Relaxed structures from a DFT study of W(CH3)6 adsorbed on W(110)

They can include metastable forms and reference structures, such as a clean host or a free molecule. Learned potentials proposed many of the starting structures, and made any amorphous part.

A slab (C6H18W65), relaxed in rev-vdW-DF2 with the first 32 atoms held:
89
Lattice="10.9878 0 0 -3.6626 10.3594 0 0 0 27.5" pbc="T T F"
W 0 0 6
W 2.747 0 6
W 5.494 0 6
W 8.241 0 6
W -0.916 2.59 6
W 1.831 2.59 6
W 4.578 2.59 6
W 7.325 2.59 6
W -1.831 5.18 6
W 0.916 5.18 6
W 3.663 5.18 6
W 6.41 5.18 6
W -2.747 7.769 6
W 0 7.769 6
W 2.747 7.769 6
W 5.494 7.769 6
W 0.916 1.295 8.243
W 3.663 1.295 8.243
W 6.41 1.295 8.243
W 9.156 1.295 8.243
W 0 3.885 8.243
W 2.747 3.885 8.243
W 5.494 3.885 8.243
W 8.241 3.885 8.243
W -0.916 6.475 8.243
W 1.831 6.475 8.243
W 4.578 6.475 8.243
W 7.325 6.475 8.243
W -1.831 9.064 8.243
W 0.916 9.064 8.243
W 3.663 9.064 8.243
W 6.41 9.064 8.243
W 0 0.001 10.488
W 2.747 0.002 10.493
W 1.829 2.59 10.485
W 4.576 2.59 10.487
W 7.319 2.596 10.495
W 10.066 2.594 10.489
W -1.827 5.181 10.484
W 0.918 5.179 10.485
W 3.67 5.175 10.489
W 6.414 5.174 10.492
W -2.748 7.772 10.488
W 0 7.769 10.495
W 2.747 7.768 10.488
W 5.492 7.771 10.484
W 1.833 10.358 10.489
W 4.579 10.358 10.484
W 3.647 1.283 12.648
W 6.403 1.269 12.645
W 9.161 1.278 12.641
W 4.579 6.489 12.648
W 7.331 6.503 12.631
W 0.912 1.294 12.662
W 0.013 3.889 12.651
W 2.732 3.879 12.651
W 5.468 3.885 12.704
W 8.258 3.886 12.695
W -0.905 6.486 12.651
W 1.834 6.474 12.66
W -1.831 9.067 12.668
W 0.914 9.059 12.665
W 3.663 9.056 12.658
W 6.409 9.067 12.663
H 5.904 3.273 14.651
H 7.909 3.269 14.7
H 6.859 1.625 15.219
H 5.637 5.032 15.211
H 8.07 5.039 15.247
C 5.524 3.963 15.462
C 8.199 3.977 15.527
H 4.473 3.721 15.674
H 9.252 3.794 15.782
C 6.789 1.671 16.327
H 5.835 1.196 16.619
H 7.617 1.061 16.728
W 6.823 3.645 17.206
H 4.975 5.711 17.428
H 8.691 5.681 17.516
H 4.284 4.179 18.035
C 5.202 4.785 17.975
H 9.339 4.143 18.149
C 8.43 4.757 18.052
C 6.828 2.366 18.923
H 5.977 1.67 18.959
H 7.756 1.778 18.993
H 5.508 5.047 19.005
H 8.086 5.022 19.069
H 6.775 3.027 19.807

A slab (C6H18W65), relaxed in rev-vdW-DF2 with the first 32 atoms held:
89
Lattice="10.9878 0 0 -3.6626 10.3594 0 0 0 27.5" pbc="T T F"
W 0 0 6
W 2.747 0 6
W 5.494 0 6
W 8.241 0 6
W -0.916 2.59 6
W 1.831 2.59 6
W 4.578 2.59 6
W 7.325 2.59 6
W -1.831 5.18 6
W 0.916 5.18 6
W 3.663 5.18 6
W 6.41 5.18 6
W -2.747 7.769 6
W 0 7.769 6
W 2.747 7.769 6
W 5.494 7.769 6
W 0.916 1.295 8.243
W 3.663 1.295 8.243
W 6.41 1.295 8.243
W 9.156 1.295 8.243
W 0 3.885 8.243
W 2.747 3.885 8.243
W 5.494 3.885 8.243
W 8.241 3.885 8.243
W -0.916 6.475 8.243
W 1.831 6.475 8.243
W 4.578 6.475 8.243
W 7.325 6.475 8.243
W -1.831 9.064 8.243
W 0.916 9.064 8.243
W 3.663 9.064 8.243
W 6.41 9.064 8.243
W 2.747 0 10.488
W 5.491 0.005 10.487
W 8.24 0 10.484
W -0.917 2.59 10.483
W 1.836 2.587 10.49
W 4.577 2.588 10.492
W 7.326 2.59 10.489
W -1.831 5.178 10.489
W 0.915 5.18 10.484
W 3.661 5.18 10.492
W 6.409 5.18 10.494
W -2.746 7.771 10.491
W -0.006 7.771 10.487
W 2.748 7.768 10.483
W 5.493 7.77 10.491
W -3.659 10.356 10.489
W 0.895 1.309 12.632
W 6.423 1.298 12.649
W -0.915 6.461 12.649
W 0.934 9.05 12.621
W 6.394 9.058 12.649
W 3.661 1.296 12.699
W 9.155 1.293 12.658
W 0.001 3.886 12.659
W 2.748 3.9 12.65
W 5.499 3.892 12.66
W 8.242 3.884 12.66
W 1.831 6.475 12.661
W 4.576 6.476 12.663
W 7.319 6.466 12.66
W -1.834 9.065 12.696
W 3.661 9.064 12.661
H 4.06 0.65 14.772
H -1.133 8.917 14.771
H 2.481 1.504 15.22
H -2.424 10.169 15.21
C 3.455 1.153 15.587
C -1.805 9.341 15.579
H 0.204 7.466 15.835
H 2.17 10.14 15.833
H -2.453 8.526 15.937
H 4.04 2.009 15.955
H 1.099 1.204 16.778
C -0.087 7.778 16.856
C 1.789 10.313 16.857
W -0.27 9.876 17.069
H 5.746 0.967 17.17
H -0.973 7.2 17.158
H 0.748 7.527 17.539
H 2.275 9.581 17.53
C 1.696 0.789 17.599
H 2.105 1.626 18.191
H 1.03 0.202 18.256
C -0.256 9.832 19.192
H 0.629 9.223 19.457
H -1.147 9.339 19.609
H 3.513 0.46 19.663

A slab (C6H18W65), relaxed in rev-vdW-DF2 with the first 32 atoms held:
89
Lattice="10.9878 0 0 -3.6626 10.3594 0 0 0 27.5" pbc="T T F"
W 0 0 6
W 2.747 0 6
W 5.494 0 6
W 8.241 0 6
W -0.916 2.59 6
W 1.831 2.59 6
W 4.578 2.59 6
W 7.325 2.59 6
W -1.831 5.18 6
W 0.916 5.18 6
W 3.663 5.18 6
W 6.41 5.18 6
W -2.747 7.769 6
W 0 7.769 6
W 2.747 7.769 6
W 5.494 7.769 6
W 0.916 1.295 8.243
W 3.663 1.295 8.243
W 6.41 1.295 8.243
W 9.156 1.295 8.243
W 0 3.885 8.243
W 2.747 3.885 8.243
W 5.494 3.885 8.243
W 8.241 3.885 8.243
W -0.916 6.475 8.243
W 1.831 6.475 8.243
W 4.578 6.475 8.243
W 7.325 6.475 8.243
W -1.831 9.064 8.243
W 0.916 9.064 8.243
W 3.663 9.064 8.243
W 6.41 9.064 8.243
W 2.751 0.001 10.484
W 5.496 -0.001 10.485
W -0.917 2.591 10.484
W 1.83 2.592 10.488
W 4.578 2.59 10.495
W 7.325 2.589 10.488
W -1.83 5.179 10.484
W 0.916 5.181 10.488
W 3.663 5.181 10.493
W 6.411 5.178 10.489
W -0.006 7.774 10.489
W 2.744 7.77 10.485
W 5.492 7.769 10.487
W 8.235 7.776 10.496
W -3.658 10.354 10.492
W 4.586 10.355 10.489
W 0.922 1.324 12.631
W 9.156 1.31 12.648
W 7.319 6.449 12.646
W -0.911 6.457 12.641
W 4.563 6.463 12.648
W 3.673 1.307 12.65
W 6.412 1.294 12.66
W 0 3.888 12.663
W 2.747 3.888 12.668
W 5.493 3.88 12.665
W 8.241 3.876 12.659
W 1.828 6.474 12.662
W -1.815 9.065 12.696
W 0.928 9.068 12.651
W 3.647 9.059 12.65
W 6.383 9.064 12.703
H -2.172 8.44 14.699
H 6.805 8.453 14.653
H 7.756 6.808 15.236
H -1.994 10.213 15.234
H 6.553 10.223 15.194
C -1.878 9.152 15.522
C 6.433 9.157 15.456
H 5.381 8.925 15.671
H -0.827 8.96 15.782
C 7.69 6.866 16.344
H 6.74 6.389 16.644
H 8.522 6.266 16.748
W 7.729 8.85 17.203
H 9.559 0.573 17.398
H 2.284 0.518 17.493
H 5.192 9.415 18.028
C -1.646 9.96 18.039
C 6.116 10.012 17.958
H -0.742 9.34 18.143
C 7.71 7.59 18.934
H 6.848 6.909 18.971
H -2.359 6.989 19.018
H 6.425 10.287 18.983
H -1.988 10.238 19.053
H 7.66 8.262 19.81

A slab (C6H18W65), relaxed in rev-vdW-DF2 with the first 32 atoms held:
89
Lattice="10.9878 0 0 -3.6626 10.3594 0 0 0 27.5" pbc="T T F"
W 0 0 6
W 2.747 0 6
W 5.494 0 6
W 8.241 0 6
W -0.916 2.59 6
W 1.831 2.59 6
W 4.578 2.59 6
W 7.325 2.59 6
W -1.831 5.18 6
W 0.916 5.18 6
W 3.663 5.18 6
W 6.41 5.18 6
W -2.747 7.769 6
W 0 7.769 6
W 2.747 7.769 6
W 5.494 7.769 6
W 0.916 1.295 8.243
W 3.663 1.295 8.243
W 6.41 1.295 8.243
W 9.156 1.295 8.243
W 0 3.885 8.243
W 2.747 3.885 8.243
W 5.494 3.885 8.243
W 8.241 3.885 8.243
W -0.916 6.475 8.243
W 1.831 6.475 8.243
W 4.578 6.475 8.243
W 7.325 6.475 8.243
W -1.831 9.064 8.243
W 0.916 9.064 8.243
W 3.663 9.064 8.243
W 6.41 9.064 8.243
W 0 0.001 10.488
W 5.492 0.001 10.489
W 8.242 0 10.486
W -0.914 2.591 10.493
W 1.832 2.588 10.486
W 4.578 2.592 10.486
W 7.324 2.589 10.493
W -1.832 5.181 10.49
W 0.917 5.178 10.487
W 3.658 5.184 10.489
W 6.41 5.179 10.489
W 0.005 7.768 10.492
W 2.74 7.77 10.493
W 5.495 7.769 10.485
W 8.239 7.771 10.486
W -0.912 10.356 10.489
W -0.933 6.463 12.638
W 4.592 6.481 12.649
W -1.842 9.061 12.649
W 3.682 9.082 12.633
W 0.916 1.292 12.66
W 3.661 1.31 12.651
W 6.416 1.308 12.655
W 9.159 1.295 12.666
W -0.007 3.872 12.651
W 2.747 3.873 12.65
W 5.493 3.89 12.66
W 8.237 3.882 12.666
W 1.833 6.459 12.685
W 7.321 6.474 12.66
W 0.912 9.088 12.69
W 6.412 9.066 12.66
H 2.36 6.673 14.807
H 1.563 9.031 14.751
H 0.603 6.493 15.339
H -0.077 8.457 15.392
H 4.368 7.267 15.609
C 0.831 9.024 15.62
C 1.648 6.5 15.669
H 3.203 10.315 15.68
H 0.582 10.069 15.856
H 1.9 5.508 16.081
C 4.044 7.078 16.654
C 3.002 10.052 16.735
H 4.068 5.995 16.834
H -0.462 7.175 17.034
W 2.242 8.106 17.054
H 6.034 0.481 17.176
H 4.78 7.57 17.32
H 3.971 10.034 17.272
C 0.28 7.483 17.78
H -0.115 8.362 18.321
H 0.408 6.667 18.51
C 2.488 8.115 19.163
H 3.488 8.56 19.327
H 2.505 7.088 19.561
H 1.749 8.697 19.73

A slab (C6H18W65), relaxed in rev-vdW-DF2 with the first 32 atoms held:
89
Lattice="10.9878 0 0 -3.6626 10.3594 0 0 0 27.5" pbc="T T F"
W 0 0 6
W 2.747 0 6
W 5.494 0 6
W 8.241 0 6
W -0.916 2.59 6
W 1.831 2.59 6
W 4.578 2.59 6
W 7.325 2.59 6
W -1.831 5.18 6
W 0.916 5.18 6
W 3.663 5.18 6
W 6.41 5.18 6
W -2.747 7.769 6
W 0 7.769 6
W 2.747 7.769 6
W 5.494 7.769 6
W 0.916 1.295 8.243
W 3.663 1.295 8.243
W 6.41 1.295 8.243
W 9.156 1.295 8.243
W 0 3.885 8.243
W 2.747 3.885 8.243
W 5.494 3.885 8.243
W 8.241 3.885 8.243
W -0.916 6.475 8.243
W 1.831 6.475 8.243
W 4.578 6.475 8.243
W 7.325 6.475 8.243
W -1.831 9.064 8.243
W 0.916 9.064 8.243
W 3.663 9.064 8.243
W 6.41 9.064 8.243
W 2.747 0.001 10.488
W 5.495 0.002 10.493
W 1.825 2.594 10.489
W 4.576 2.59 10.485
W 7.322 2.591 10.488
W 10.068 2.598 10.495
W -1.827 5.174 10.494
W 0.918 5.18 10.487
W 3.665 5.18 10.485
W 6.416 5.176 10.49
W -0.001 7.772 10.488
W 2.746 7.768 10.493
W 5.494 7.768 10.489
W 8.239 7.771 10.485
W -3.661 10.358 10.484
W 4.579 10.358 10.486
W 0.912 1.275 12.643
W 9.147 1.263 12.628
W 2.761 3.89 12.646
W -0.909 6.505 12.633
W 3.656 1.294 12.66
W 6.397 1.283 12.65
W 0.016 3.893 12.702
W 5.48 3.88 12.651
W 8.214 3.881 12.703
W 1.842 6.487 12.651
W 4.581 6.475 12.66
W 7.328 6.487 12.651
W -1.833 9.068 12.662
W 0.915 9.067 12.666
W 3.663 9.061 12.667
W 6.41 9.059 12.662
H -0.045 3.009 14.749
H 8.662 3.178 14.653
H -0.363 4.827 15.008
H 8.442 4.877 15.393
C 8.281 3.794 15.535
C -0.043 3.877 15.481
H 7.221 3.574 15.686
H 0.989 3.989 15.856
H 8.552 0.944 15.96
H -0.138 0.679 16.358
H 7.222 1.763 16.829
C 8.279 1.48 16.891
W 9.727 3.107 17.043
C -0.069 1.36 17.221
H 0.965 1.758 17.26
H 8.417 0.783 17.733
H 7.015 3.642 17.794
H -0.254 0.786 18.141
C 8.014 3.839 18.196
H 8.129 4.926 18.348
H 0.733 3.949 18.5
H -0.523 5.214 18.606
C -0.347 4.129 18.658
H 8.098 3.347 19.181
H -0.616 3.775 19.663
